Computed properties of Zr7Rh6 (R-3m)

This crystal was modelled from Ta7Rh6 (R-3m; itself a constructed crystal) by replacing Ta by Zr.

The geometry is from r2SCAN (VASP, 450 eV cutoff) under symmetry constraints. Values from PBEsol (VASP) and the machine-learned potential MACE-MPA-0 follow a separate relaxation.

Computing times, on virtual CPUs of a shared Intel Xeon server
Method | k-points | One run
r2SCAN (VASP) | 7×7×7 | not given
r2SCAN (GPAW) | 7×7×7 | 37 min on 8 CPUs
PBEsol (VASP) | 7×7×7 | not given
MACE-MPA-0 | n/a | under 1 s on 1 CPU
One run is the wall time to compute the 13-atom cell from scratch, at fixed geometry with those k-points, plus any analysis of its bands, orbitals and charges, which differs between methods.

The density of states is a broadened average over interpolated bands, and can be 20% or more from the value at the Fermi level itself.

The crystal is trigonal, R-3m (No. 166, hexagonal axes), with a = 5.489 Å, c = 26.968 Å. Its sites are Rh 18h (0.3366, 0.1683, 0.0787); Zr 3a (0, 0, 0), 6c (0, 0, 0.1680), 6c (0, 0, 0.3414), 6c (0, 0, 0.4473).

Method | Formation energy (eV/atom) | Volume per atom (Å³) | Bulk modulus (GPa) | Density of states within 0.4 eV of E_F (states/eV per atom)
r2SCAN | −0.726 | 18.04 | n/a | 0.79
PBEsol | −0.692 | 17.57 | n/a | 0.83
MACE-MPA-0 | −0.676 | 18.46 | 152 | n/a

It has no band gap in r2SCAN, and the states at the Fermi level are mainly Zr d and Rh d.

At 0 K, MACE-MPA-0 finds no imaginary vibration in a supercell of 52 atoms.